Relaxed surfaces of VRhP (Pnma)

Miller indices refer to the conventional cell with roughly a = 6.0 Å, b = 3.8 Å, c = 7.0 Å. A slab's termination, or an adsorbate's site, needn't be the most stable one. Unless it was free, the lattice is the bulk crystal's, which may come from another functional.

A (210) slab (16 P, 16 Rh and 16 V atoms), relaxed in RPBE:
48
Lattice="7.0562 0 0 0 9.6917 0 0 0 22.8914" pbc="T T F"
P 2.723 2.142 7.32
P 0.805 6.988 7.32
V 1.329 4.485 7.622
V 2.199 9.331 7.622
Rh 0.471 1.776 7.826
Rh 3.057 6.622 7.826
Rh 3.983 4.022 8.007
Rh 6.602 8.868 8.007
V 4.726 1.286 8.427
P 6.213 3.65 8.375
V 5.859 6.132 8.427
P 4.371 8.496 8.375
P 0.82 0.247 9.648
P 2.708 5.093 9.648
V 2.321 2.551 9.793
V 1.207 7.396 9.793
Rh 0.483 4.657 10.184
Rh 3.045 9.503 10.184
Rh 6.598 2.087 10.365
Rh 3.987 6.933 10.364
V 4.749 4.211 10.679
V 5.835 9.057 10.679
P 4.373 1.678 10.867
P 6.211 6.524 10.867
P 0.845 3.168 12.024
P 2.683 8.014 12.024
V 1.221 0.635 12.212
V 2.307 5.481 12.212
Rh 3.07 2.759 12.527
Rh 0.458 7.605 12.527
Rh 4.011 0.189 12.708
Rh 6.573 5.035 12.708
V 5.849 2.295 13.098
V 4.735 7.141 13.098
P 4.348 4.599 13.243
P 6.236 9.445 13.243
P 2.685 1.196 14.517
V 1.198 3.559 14.464
P 0.843 6.041 14.517
V 2.331 8.405 14.464
Rh 0.454 0.824 14.885
Rh 3.074 5.669 14.884
Rh 3.999 3.07 15.065
Rh 6.585 7.916 15.065
V 4.857 0.36 15.269
V 5.727 5.206 15.269
P 6.251 2.704 15.571
P 4.333 7.549 15.571

A (210) slab with H added as an adsorbate (1 H, 16 P, 16 Rh and 16 V atoms, net moment 0.1 μB), relaxed in RPBE with the first 28 atoms held:
49
Lattice="7.0562 0 0 0 9.6917 0 0 0 22.8914" pbc="T T F"
P 2.723 2.142 6.07
P 0.805 6.988 6.07
V 1.329 4.485 6.372
V 2.199 9.331 6.372
Rh 0.471 1.776 6.576
Rh 3.057 6.622 6.576
Rh 3.983 4.022 6.757
Rh 6.602 8.868 6.757
P 6.213 3.65 7.125
P 4.371 8.496 7.125
V 4.726 1.286 7.177
V 5.859 6.132 7.177
P 0.82 0.247 8.398
P 2.708 5.093 8.398
V 2.321 2.551 8.543
V 1.207 7.396 8.543
Rh 0.483 4.657 8.934
Rh 3.045 9.503 8.934
Rh 6.598 2.087 9.115
Rh 3.987 6.933 9.114
V 4.749 4.211 9.429
V 5.835 9.057 9.429
P 4.373 1.678 9.617
P 6.211 6.524 9.617
P 0.845 3.168 10.774
P 2.683 8.014 10.774
V 1.221 0.635 10.962
V 2.307 5.481 10.962
Rh 3.076 2.766 11.286
Rh 0.455 7.603 11.276
Rh 4.013 0.19 11.451
Rh 6.567 5.033 11.463
V 5.854 2.288 11.844
V 4.731 7.136 11.853
P 4.337 4.61 11.995
P 6.235 9.445 11.983
V 1.186 3.56 13.215
V 2.334 8.413 13.196
P 2.695 1.208 13.261
P 0.847 6.053 13.266
Rh 0.478 0.799 13.619
Rh 3.079 5.69 13.707
Rh 6.575 7.913 13.814
Rh 3.998 3.089 13.863
V 4.871 0.413 13.994
V 5.739 5.165 14.046
P 6.267 2.665 14.309
P 4.322 7.626 14.282
H 3.893 4.569 14.913

A (210) slab with H added as an adsorbate (1 H, 16 P, 16 Rh and 16 V atoms, net moment 0.1 μB), relaxed in RPBE with the first 28 atoms held:
49
Lattice="7.0562 0 0 0 9.6917 0 0 0 22.8914" pbc="T T F"
P 2.723 2.142 6.07
P 0.805 6.988 6.07
V 1.329 4.485 6.372
V 2.199 9.331 6.372
Rh 0.471 1.776 6.576
Rh 3.057 6.622 6.576
Rh 3.983 4.022 6.757
Rh 6.602 8.868 6.757
P 6.213 3.65 7.125
P 4.371 8.496 7.125
V 4.726 1.286 7.177
V 5.859 6.132 7.177
P 0.82 0.247 8.398
P 2.708 5.093 8.398
V 2.321 2.551 8.543
V 1.207 7.396 8.543
Rh 0.483 4.657 8.934
Rh 3.045 9.503 8.934
Rh 6.598 2.087 9.115
Rh 3.987 6.933 9.114
V 4.749 4.211 9.429
V 5.835 9.057 9.429
P 4.373 1.678 9.617
P 6.211 6.524 9.617
P 0.845 3.168 10.774
P 2.683 8.014 10.774
V 1.221 0.635 10.962
V 2.307 5.481 10.962
Rh 3.072 2.763 11.28
Rh 0.453 7.609 11.275
Rh 4.005 0.185 11.453
Rh 6.577 5.035 11.458
V 5.849 2.293 11.839
V 4.726 7.13 11.852
P 4.35 4.595 12.01
P 6.229 9.453 11.984
V 1.183 3.583 13.236
P 0.844 6.083 13.247
V 2.333 8.401 13.205
P 2.679 1.189 13.261
Rh 0.456 0.824 13.623
Rh 3.073 5.677 13.696
Rh 6.57 7.935 13.808
Rh 3.99 3.069 13.859
V 4.852 0.389 14
V 5.75 5.2 14.016
P 6.24 2.694 14.318
P 4.326 7.585 14.309
H 2.632 4.09 14.538

A (112) slab (20 P, 20 Rh and 20 V atoms), relaxed in r2SCAN:
60
Lattice="7.1578 0 0 -3.284 9.4557 0 0 0 25.218" pbc="T T F"
P 4.544 2.561 7.339
P 0.276 0.167 7.39
Rh -1.094 4.407 7.409
V 2.266 1.873 7.832
V 0.843 6.428 7.929
Rh 3.473 7.495 7.904
Rh -1.06 8.544 7.99
V 4.781 0.031 8.11
P 1.049 3.948 8.316
V 3.489 4.559 8.319
P -1.66 6.335 8.336
Rh -0.412 2.033 8.466
P 2.835 0.411 9.713
Rh 4.3 2.272 9.694
P 2.091 7.476 9.699
V -2.946 9.172 9.957
V -1.019 4.35 10.096
Rh 1.619 5.225 10.225
Rh 4.134 6.363 10.283
V -0.37 7.257 10.377
V 1.598 2.413 10.478
P 6.324 1.734 10.773
P 3.664 4.111 10.865
Rh 1.559 9.334 10.892
Rh 2.328 0.11 11.972
P 0.17 5.347 12.046
P -2.437 7.733 12.036
V 2.267 7.023 12.338
V 4.213 2.16 12.5
Rh -0.276 3.095 12.524
Rh 2.212 4.222 12.695
V 4.881 5.157 12.719
V 6.827 0.294 12.881
P 1.766 1.97 13.173
Rh -0.392 7.206 13.247
P 1.089 9.04 13.182
Rh 4.25 7.439 14.327
P 5.43 3.206 14.354
P 2.769 5.582 14.446
V 0.338 4.903 14.741
V 2.306 0.06 14.841
Rh 4.96 0.954 14.936
Rh 0.317 2.091 14.994
V 2.955 2.967 15.122
V 1.598 7.601 15.261
Rh 4.793 5.045 15.525
P -0.899 6.905 15.505
P 3.718 9.296 15.52
Rh 2.348 5.284 16.752
P 3.596 0.982 16.882
V 5.604 2.758 16.9
P 0.887 3.368 16.903
V 4.313 7.286 17.11
Rh -0.289 8.228 17.228
V 1.093 0.888 17.291
Rh 2.337 9.277 17.314
V -0.33 5.444 17.387
Rh 3.03 2.909 17.81
P 1.659 7.149 17.829
P 4.55 4.755 17.88

A (210) slab (20 P, 20 Rh and 20 V atoms), relaxed in r2SCAN:
60
Lattice="6.9973 0 0 0 9.6346 0 0 0 25.2572" pbc="T T F"
P 0.826 0.254 7.307
P 2.673 5.071 7.307
V 2.221 2.567 7.595
V 1.278 7.384 7.595
Rh 0.465 4.663 7.851
Rh 3.034 9.48 7.851
Rh 6.559 2.074 8.043
Rh 3.937 6.891 8.043
P 4.355 1.676 8.433
V 4.684 4.183 8.415
P 6.141 6.493 8.433
V 5.812 9 8.416
P 0.831 3.153 9.628
P 2.668 7.971 9.628
V 1.212 0.597 9.806
V 2.286 5.415 9.806
Rh 3.028 2.705 10.19
Rh 0.471 7.522 10.19
Rh 3.967 0.143 10.367
Rh 6.528 4.96 10.367
V 5.775 2.258 10.691
V 4.721 7.075 10.691
P 4.345 4.53 10.892
P 6.151 9.348 10.892
P 2.642 1.211 12.007
P 0.857 6.028 12.007
V 1.18 3.49 12.173
V 2.318 8.307 12.173
Rh 0.455 0.786 12.523
Rh 3.043 5.603 12.523
Rh 3.954 3.03 12.734
Rh 6.542 7.848 12.734
V 4.679 0.327 13.084
V 5.817 5.144 13.084
P 6.14 2.606 13.25
P 4.356 7.423 13.25
P 2.652 4.103 14.365
P 0.847 8.921 14.365
V 2.276 1.559 14.566
V 1.222 6.376 14.566
Rh 0.469 3.674 14.891
Rh 3.03 8.491 14.891
Rh 6.527 1.112 15.067
Rh 3.969 5.929 15.067
V 4.711 3.219 15.451
V 5.785 8.036 15.451
P 4.33 0.663 15.629
P 6.166 5.48 15.629
P 0.856 2.141 16.824
V 2.313 4.451 16.842
P 2.642 6.958 16.824
V 1.186 9.268 16.842
Rh 3.061 1.743 17.214
Rh 0.438 6.56 17.214
Rh 6.533 3.971 17.406
Rh 3.963 8.788 17.406
V 5.719 1.25 17.662
V 4.776 6.067 17.662
P 4.325 3.563 17.95
P 6.171 8.38 17.95

A (212) slab (24 P, 24 Rh and 24 V atoms), relaxed in r2SCAN:
72
Lattice="9.2915 0 0 4.022 8.7549 0 0 0 26.2691" pbc="T T F"
P 12.304 7.753 7.365
V 9.803 1.164 7.594
Rh 7.095 0.861 7.962
P 2.328 2.981 8.138
V 3.276 5.272 8.131
Rh 5.124 7.349 8.107
P 5.667 5.122 8.215
Rh 2.964 0.674 8.478
Rh 10.471 7.033 8.624
V 4.745 2.799 8.699
P 5.094 0.146 9.032
P 8.281 2.358 9.191
V 7.678 6.783 9.173
V 9.799 4.45 9.304
Rh 6.955 4.117 9.825
V 12.523 8.44 9.903
Rh 1.07 1.791 10.08
P 5.724 8.294 10.104
P 11.608 6.019 10.274
Rh 2.931 3.753 10.446
Rh 6.403 1.498 10.503
V 4.782 5.877 10.486
V 3.645 1.136 11.11
P 5.047 3.299 11.167
P 8.29 5.48 11.174
V 9.667 7.644 11.227
V 8.501 2.85 11.836
Rh 6.888 7.275 11.802
Rh 10.349 4.97 12.007
P 7.598 0.473 12.175
P 1.669 2.698 12.162
Rh 12.232 6.95 12.326
V 0.773 0.302 12.437
Rh 6.414 4.667 12.473
V 3.629 4.31 13.083
P 5.034 6.468 13.115
V 5.662 2.023 13.186
P 8.279 8.621 13.154
Rh 2.877 1.668 13.796
V 8.518 6.032 13.832
Rh 10.373 8.139 13.943
P 7.623 3.635 14.107
P 10.985 5.861 14.094
Rh 8.234 1.364 14.261
V 10.082 3.484 14.433
Rh 6.425 7.814 14.467
V 3.646 7.445 15.042
P 1.002 0.854 15.095
P 4.244 3.035 15.102
V 5.646 5.198 15.159
V 4.509 0.457 15.783
Rh 6.36 2.581 15.823
Rh 2.888 4.836 15.766
P 6.975 0.315 15.995
Rh 8.221 4.543 16.189
P 7.59 6.796 16.165
Rh 2.336 2.217 16.444
V 10.082 6.649 16.366
V 8.783 1.885 16.965
P 10.302 3.976 17.077
V 5.635 8.306 17.096
P 4.197 6.188 17.237
V 4.547 3.535 17.57
Rh 12.134 8.055 17.645
Rh 6.328 5.66 17.791
V 6.016 1.062 18.137
P 3.624 1.212 18.054
P 6.964 3.353 18.13
Rh 8.189 7.74 18.161
Rh 11.488 5.473 18.307
V 8.78 5.17 18.675
P 10.3 7.336 18.904

A (310) slab (24 P, 24 Rh and 24 V atoms), relaxed in r2SCAN:
72
Lattice="6.9973 0 0 0 12.7336 0 0 0 25.8749" pbc="T T F"
V 1.339 0.083 7.628
P 2.688 10.668 7.551
Rh 3.901 12.592 8.014
Rh 0.473 10.428 8.218
V 2.19 8.362 8.374
P 6.112 12.38 8.437
P 0.82 6.101 8.467
Rh 6.537 7.994 8.891
V 4.71 10.132 8.858
Rh 3.021 5.807 9.106
P 2.671 1.506 9.151
V 1.264 3.725 9.197
P 4.339 7.706 9.341
Rh 3.948 3.349 9.721
V 5.797 5.452 9.738
Rh 0.444 1.096 9.866
V 2.295 11.639 9.956
P 6.138 3.015 10.225
P 0.832 9.376 10.255
V 4.69 0.719 10.493
Rh 6.541 11.318 10.598
V 1.207 6.926 10.886
Rh 3.027 9.05 10.876
P 2.667 4.662 11.122
P 4.353 10.979 11.199
V 5.774 8.71 11.439
Rh 3.96 6.574 11.523
V 2.312 2.191 11.699
Rh 0.476 4.337 11.727
P 0.855 12.682 11.964
P 6.148 6.263 12.105
Rh 6.55 1.847 12.348
V 4.715 3.983 12.315
Rh 3.028 12.342 12.57
V 1.176 10.199 12.661
P 4.356 1.532 12.929
P 2.64 7.934 12.947
V 5.821 12.001 13.215
Rh 3.968 9.857 13.305
Rh 0.447 7.619 13.527
V 2.281 5.484 13.561
P 0.849 3.203 13.771
P 6.142 9.517 13.911
Rh 6.521 5.129 14.148
V 4.684 7.275 14.176
V 1.223 0.757 14.437
Rh 3.036 2.892 14.352
P 2.644 11.221 14.676
P 4.33 4.804 14.754
Rh 3.969 0.416 14.999
V 5.79 2.54 14.989
Rh 0.455 10.882 15.278
V 2.306 8.747 15.383
P 6.164 0.09 15.62
P 0.859 6.451 15.65
V 4.701 10.561 15.919
Rh 6.552 8.371 16.009
V 1.199 4.014 16.138
Rh 3.048 6.117 16.155
P 2.658 1.76 16.534
V 5.733 5.741 16.678
P 4.326 7.96 16.725
Rh 3.975 3.659 16.769
Rh 0.46 1.472 16.984
V 2.287 12.068 17.018
P 6.177 3.365 17.408
P 0.885 9.82 17.438
V 4.807 1.104 17.502
Rh 6.524 11.771 17.657
Rh 3.096 9.607 17.862
V 5.657 9.383 18.247
P 4.308 11.532 18.324

A (211) slab (20 P, 20 Rh and 20 V atoms), relaxed in r2SCAN:
60
Lattice="7.9262 0 0 -3.4982 8.9771 0 0 0 25.274" pbc="T T F"
Rh 6.516 0.646 7.415
P 1.186 4.961 7.841
P 5.24 4.924 7.986
V 4.592 7.469 8.016
Rh -0.769 6.096 8.155
P 0.589 1.05 8.348
P 4.496 1.084 8.344
V 2.319 2.74 8.265
V -0.556 3.333 8.305
Rh -0.906 8.863 8.268
V 1.596 7.543 8.517
Rh 3.163 5.239 8.983
Rh 4.823 3.109 9.437
P -0.555 7.352 10.043
V 6.339 0.804 10.069
P 3.412 7.275 10.178
V 0.62 5.031 10.343
V 5.564 5.656 10.438
Rh -2.573 8.481 10.373
Rh 0.838 2.223 10.467
P 2.78 3.459 10.642
V 3.364 0.965 10.685
P -1.206 3.382 10.728
Rh 1.36 7.616 11.28
Rh 3.055 5.508 11.742
P 1.195 0.773 12.331
V 4.586 3.211 12.317
P 5.154 0.7 12.38
Rh 7.072 1.91 12.59
V -1.146 7.461 12.591
Rh -0.895 4.66 12.682
V 3.825 8.086 12.681
P 4.982 5.797 12.94
P 1.023 5.87 12.892
V 1.591 3.359 12.955
Rh 3.123 1.062 13.53
Rh 1.319 7.931 13.992
P -0.543 3.188 14.544
P 3.397 3.111 14.63
V 2.813 5.605 14.587
V 0.613 0.914 14.834
Rh 5.339 4.347 14.805
V 5.557 1.539 14.929
Rh -2.674 7.066 14.899
P -0.733 8.272 15.094
V -0.162 5.766 15.203
P 3.234 8.195 15.229
Rh 1.354 3.46 15.835
Rh 3.014 1.331 16.289
V 1.083 8.004 16.754
P 1.681 5.486 16.928
P 5.588 5.52 16.924
V -1.193 3.237 16.967
V 3.858 3.829 17.007
Rh 3.585 6.683 17.004
Rh 6.946 0.474 17.117
P 0.937 1.646 17.286
V -1.913 8.078 17.256
P 4.991 1.609 17.431
Rh -0.339 5.924 17.857

A (101) slab (12 P, 12 Rh and 12 V atoms), relaxed in r2SCAN:
36
Lattice="3.7234 0 0 0 9.2915 0 0 0 27.1365" pbc="T T F"
P 0.931 7.031 7.243
V 2.793 8.804 7.456
V 0.931 4.627 7.878
P 0.931 1.01 8.108
Rh 2.793 2.303 8.076
Rh 2.793 6.393 8.616
Rh 0.931 8.259 9.385
P 2.793 4.227 9.458
Rh 0.931 2.887 9.963
V 2.793 0.811 10.364
V 0.931 5.663 10.594
P 2.793 7.634 10.655
P 0.931 1.675 11.883
V 2.793 3.619 11.902
V 0.931 8.526 12.203
Rh 2.793 6.413 12.585
P 0.931 5.034 13.005
Rh 2.793 1.079 13.211
Rh 0.931 2.943 13.925
P 2.793 8.28 14.131
Rh 0.931 6.901 14.551
V 2.793 4.788 14.934
V 0.931 0.403 15.234
P 2.793 2.348 15.253
P 0.931 5.68 16.482
V 2.793 7.651 16.543
V 0.931 3.212 16.773
Rh 2.793 1.135 17.174
P 0.931 9.087 17.678
Rh 2.793 5.055 17.751
Rh 0.931 6.921 18.521
P 2.793 3.013 19.027
Rh 0.931 1.72 19.061
V 2.793 8.688 19.259
V 0.931 4.51 19.68
P 2.793 6.282 19.893

A (001) slab (8 P, 8 Rh and 8 V atoms), relaxed in r2SCAN:
24
Lattice="3.7234 0 0 0 6.1131 0 0 0 27.4334" pbc="T T F"
V 0.931 3.173 7.45
P 2.793 1.455 7.578
Rh 2.793 5.175 8.1
Rh 0.931 0.9 8.94
P 0.931 4.687 9.325
V 2.793 2.819 9.67
V 2.793 5.976 10.798
P 0.931 1.584 11.1
Rh 0.931 3.972 11.495
Rh 2.793 2.185 12.432
P 2.793 4.561 12.821
V 0.931 0.19 13.156
V 0.931 3.247 14.277
P 2.793 1.505 14.612
Rh 2.793 5.242 15.002
Rh 0.931 0.916 15.939
P 0.931 4.641 16.333
V 2.793 2.919 16.635
V 2.793 5.876 17.763
P 0.931 1.63 18.108
Rh 0.931 3.957 18.493
Rh 2.793 2.119 19.334
P 2.793 4.511 19.855
V 0.931 0.117 19.983

A (110) slab (16 P, 16 Rh and 16 V atoms), relaxed in r2SCAN:
48
Lattice="6.9973 0 0 0 7.1578 0 0 0 27.3243" pbc="T T F"
P 0.84 1.071 7.345
Rh 2.963 0.273 7.716
V 6.005 6.965 8.222
V 2.147 2.938 8.38
Rh 6.47 2.432 8.655
P 4.279 1.791 8.81
P 2.653 5.365 8.752
Rh 0.423 4.891 9.193
V 4.637 4.166 9.619
V 1.181 0.374 9.772
Rh 3.972 6.845 10.123
P 0.836 2.805 10.479
P 6.138 6.281 10.547
Rh 3.032 2.176 10.83
V 5.765 1.593 11.166
V 2.303 4.878 11.317
Rh 6.537 4.26 11.735
P 2.647 0.17 12.032
P 4.338 3.685 12.08
Rh 0.455 6.765 12.408
V 4.684 6.155 12.777
V 1.186 2.271 12.979
Rh 3.953 1.653 13.349
P 0.864 4.731 13.632
P 6.132 1.077 13.689
Rh 3.043 4.155 13.973
V 5.81 3.537 14.342
V 2.312 6.811 14.544
Rh 6.541 6.201 14.913
P 2.658 2.123 15.241
P 4.349 5.638 15.289
Rh 0.459 1.548 15.586
V 4.693 0.93 16.004
V 1.232 4.215 16.155
Rh 3.965 3.632 16.491
P 6.16 3.003 16.843
P 0.858 6.685 16.774
Rh 3.024 6.121 17.198
V 5.815 5.434 17.549
V 2.359 1.642 17.702
Rh 6.573 0.917 18.128
P 2.717 4.017 18.511
P 4.343 0.443 18.569
Rh 0.526 3.376 18.666
V 4.849 2.87 18.941
V 0.992 6 19.099
Rh 4.033 5.535 19.605
P 6.156 4.737 19.977

A (110) slab (16 P, 16 Rh and 16 V atoms), relaxed in r2SCAN:
48
Lattice="6.9973 0 0 0 7.1578 0 0 0 27.3243" pbc="T T F"
P 0.838 0.996 7.357
Rh 3.013 0.249 7.724
V 5.879 6.999 8.157
V 2.145 2.888 8.356
Rh 6.477 2.423 8.643
P 4.295 1.781 8.83
P 2.695 5.341 8.765
Rh 0.484 4.856 9.228
V 4.682 4.164 9.627
V 1.204 0.37 9.766
Rh 3.969 6.832 10.151
P 0.839 2.81 10.47
P 6.156 6.277 10.499
Rh 3.037 2.183 10.826
V 5.772 1.593 11.156
V 2.303 4.874 11.338
Rh 6.532 4.264 11.747
P 2.641 0.171 12.038
P 4.343 3.68 12.089
Rh 0.446 6.765 12.4
V 4.686 6.155 12.778
V 1.184 2.274 12.965
Rh 3.956 1.655 13.343
P 0.861 4.734 13.637
P 6.135 1.074 13.685
Rh 3.04 4.153 13.979
V 5.812 3.534 14.356
V 2.31 6.811 14.544
Rh 6.551 6.201 14.922
P 2.653 2.128 15.232
P 4.356 5.636 15.283
Rh 0.464 1.544 15.574
V 4.693 0.934 15.983
V 1.224 4.215 16.165
Rh 3.959 3.625 16.495
P 0.84 6.689 16.823
P 6.158 2.997 16.851
Rh 3.028 6.134 17.17
V 5.793 5.438 17.556
V 2.314 1.644 17.694
Rh 6.512 0.952 18.094
P 2.701 4.027 18.491
P 4.3 0.467 18.557
Rh 0.519 3.384 18.678
V 4.851 2.92 18.965
V 1.117 5.966 19.164
Rh 3.983 5.559 19.597
P 6.158 4.812 19.965

A (301) slab (24 P, 24 Rh and 24 V atoms), relaxed in r2SCAN:
72
Lattice="3.7234 0 0 0 21.8638 0 0 0 26.2896" pbc="T T F"
Rh 0.931 1.589 7.368
P 2.793 2.853 7.517
Rh 2.793 5.089 7.746
V 2.793 7.772 7.804
P 2.793 12.363 8.161
V 0.931 19.06 8.191
P 0.931 21.495 8.531
P 0.931 8.975 8.863
V 2.793 14.51 8.946
Rh 0.931 6.613 8.958
V 0.931 3.703 9.106
Rh 2.793 10.284 9.19
Rh 0.931 16.564 9.241
P 2.793 17.945 9.285
V 2.793 1.292 9.45
Rh 2.793 20.358 9.478
V 0.931 12.344 9.81
P 2.793 5.48 9.984
P 0.931 14.652 10.51
V 2.793 7.86 10.667
P 0.931 2.12 11.013
V 0.931 18.812 10.956
Rh 0.931 21.696 10.96
Rh 2.793 3.553 11.234
Rh 0.931 9.906 11.157
V 2.793 16.413 11.314
P 2.793 11.317 11.39
Rh 2.793 13.592 11.532
V 0.931 5.624 11.656
P 2.793 20.593 11.857
P 0.931 7.982 12.406
V 2.793 1.093 12.641
Rh 0.931 14.989 12.92
P 0.931 17.26 12.902
V 0.931 12.11 13.006
Rh 2.793 18.681 13.09
Rh 0.931 3.183 13.2
V 2.793 9.754 13.283
P 2.793 4.604 13.388
Rh 2.793 6.875 13.369
V 0.931 20.771 13.648
P 2.793 13.882 13.884
P 0.931 1.271 14.432
V 2.793 16.24 14.633
Rh 0.931 8.271 14.757
P 0.931 10.547 14.899
V 0.931 5.451 14.976
Rh 2.793 11.958 15.133
Rh 0.931 18.311 15.055
Rh 2.793 0.168 15.33
V 2.793 3.052 15.333
P 2.793 19.743 15.277
V 0.931 14.004 15.623
P 2.793 7.212 15.78
P 0.931 16.384 16.306
V 2.793 9.52 16.479
Rh 0.931 1.506 16.811
V 0.931 20.572 16.839
P 0.931 3.918 17.004
Rh 2.793 5.299 17.048
Rh 0.931 11.58 17.099
V 2.793 18.161 17.184
V 0.931 7.354 17.344
Rh 2.793 15.251 17.332
P 2.793 12.889 17.427
P 2.793 0.369 17.758
V 2.793 2.804 18.099
P 0.931 9.5 18.128
V 0.931 14.092 18.486
Rh 0.931 16.775 18.544
P 0.931 19.011 18.773
Rh 2.793 20.274 18.922

A (301) slab (24 P, 24 Rh and 24 V atoms), relaxed in r2SCAN:
72
Lattice="3.7234 0 0 0 21.8638 0 0 0 26.2896" pbc="T T F"
Rh 0.931 1.573 7.368
P 2.793 2.827 7.521
Rh 2.793 5.053 7.721
V 2.793 7.798 7.715
P 2.793 12.388 8.182
V 0.931 19.063 8.179
P 0.931 21.493 8.543
P 0.931 8.924 8.939
Rh 0.931 6.587 8.977
V 2.793 14.552 8.96
V 0.931 3.71 9.107
Rh 2.793 10.305 9.199
P 2.793 17.933 9.204
Rh 0.931 16.568 9.261
V 2.793 1.294 9.46
Rh 2.793 20.37 9.473
V 0.931 12.356 9.78
P 2.793 5.482 9.957
P 0.931 14.657 10.526
V 2.793 7.862 10.654
P 0.931 2.124 11.019
V 0.931 18.803 10.953
Rh 0.931 21.697 10.962
Rh 2.793 3.563 11.227
Rh 0.931 9.913 11.164
V 2.793 16.412 11.323
P 2.793 11.318 11.395
Rh 2.793 13.588 11.533
V 0.931 5.628 11.657
P 2.793 20.589 11.853
P 0.931 7.989 12.406
V 2.793 1.095 12.641
Rh 0.931 14.983 12.925
P 0.931 17.257 12.906
V 0.931 12.112 13.008
Rh 2.793 18.683 13.09
Rh 0.931 3.181 13.2
V 2.793 9.752 13.282
P 2.793 4.607 13.383
Rh 2.793 6.881 13.364
V 0.931 20.769 13.648
P 2.793 13.875 13.884
P 0.931 1.275 14.437
V 2.793 16.236 14.633
Rh 0.931 8.276 14.757
P 0.931 10.546 14.895
V 0.931 5.452 14.967
Rh 2.793 11.951 15.126
Rh 0.931 18.301 15.062
Rh 2.793 0.167 15.327
V 2.793 3.061 15.336
P 2.793 19.74 15.271
V 0.931 14.001 15.636
P 2.793 7.207 15.764
P 0.931 16.382 16.333
V 2.793 9.508 16.51
Rh 0.931 1.494 16.817
V 0.931 20.57 16.829
Rh 2.793 5.296 17.028
P 0.931 3.931 17.085
Rh 0.931 11.559 17.091
V 2.793 18.154 17.182
V 0.931 7.312 17.33
Rh 2.793 15.277 17.312
P 2.793 12.94 17.351
P 2.793 0.371 17.746
V 2.793 2.801 18.111
P 0.931 9.476 18.107
V 0.931 14.066 18.575
Rh 0.931 16.81 18.569
P 0.931 19.037 18.768
Rh 2.793 20.291 18.921

A (311) slab (28 P, 28 Rh and 28 V atoms), relaxed in r2SCAN:
84
Lattice="7.9262 0 0 2.679 11.6021 0 0 0 26.6663" pbc="T T F"
V 6.951 10.134 7.611
Rh 4.998 1.379 7.804
P 5.013 8.667 7.892
P 9.02 8.746 7.851
Rh 7.097 7.497 8.015
V 4.703 6.199 8.101
P 5.151 3.612 8.342
P 1.135 3.629 8.357
Rh 7.077 4.797 8.404
V 1.521 6.305 8.521
Rh 9.276 10.953 8.612
V 7.287 2.083 9.074
V 2.379 1.578 9.17
Rh 3.148 4.212 9.384
V 2.956 8.796 9.429
P 4.53 0.019 9.557
Rh 5.25 10.372 9.615
P 3.25 11.554 9.635
P 7.378 6.437 10.034
P 3.416 6.447 10.14
V 7.789 9.152 10.127
Rh 5.406 7.687 10.177
Rh 4.821 2.257 10.321
V 5.555 4.914 10.721
V 8.56 4.284 10.759
Rh 9.304 6.996 11.179
V 6.344 0.065 11.275
Rh 0.842 1.552 11.42
P 6.743 2.75 11.448
P 2.77 2.808 11.36
P 9.587 9.227 11.82
P 5.624 9.317 11.789
Rh 3.58 10.453 11.783
V 3.353 0.341 11.855
Rh 3.062 5.03 12.05
V 6.803 7.095 12.51
V 3.825 7.735 12.46
Rh 7.556 9.798 12.883
V 4.581 2.874 13.048
Rh 7.026 4.367 13.129
P 8.95 5.591 13.099
P 4.985 5.559 13.169
P 1.193 0.456 13.498
Rh 7.077 1.647 13.537
P 5.153 0.423 13.568
V 1.596 3.14 13.619
Rh 9.227 7.818 13.783
V 5.031 9.882 14.206
V 9.979 10.521 14.156
Rh 3.115 0.985 14.617
V 2.824 5.674 14.812
P 7.195 8.39 14.846
Rh 5.276 7.164 14.884
P 3.232 8.299 14.877
P 7.36 3.264 15.218
Rh 5.335 4.462 15.247
P 3.408 3.207 15.307
V 7.759 5.949 15.391
Rh 7.478 10.62 15.487
V 0.622 1.1 15.946
V 5.544 1.73 15.908
Rh 1.356 3.758 16.346
V 8.993 8.465 16.54
Rh 3.449 9.929 16.49
P 5.44 11.17 16.526
P 9.404 11.179 16.633
P 5.606 6.062 17.031
P 1.646 5.996 17.11
Rh 3.606 7.244 17.052
V 5.899 8.821 17.237
Rh 3.029 1.802 17.282
V 3.797 4.437 17.496
V 6.816 3.931 17.593
Rh 7.506 6.663 18.055
V 7.335 11.311 18.146
Rh 7.026 1.218 18.262
P 1.026 2.402 18.324
P 5.041 2.385 18.31
V 4.153 11.418 18.565
Rh 9.685 10.119 18.651
P 3.842 8.949 18.775
P 7.762 8.87 18.815
Rh 1.18 4.635 18.863
V 1.905 7.482 19.055
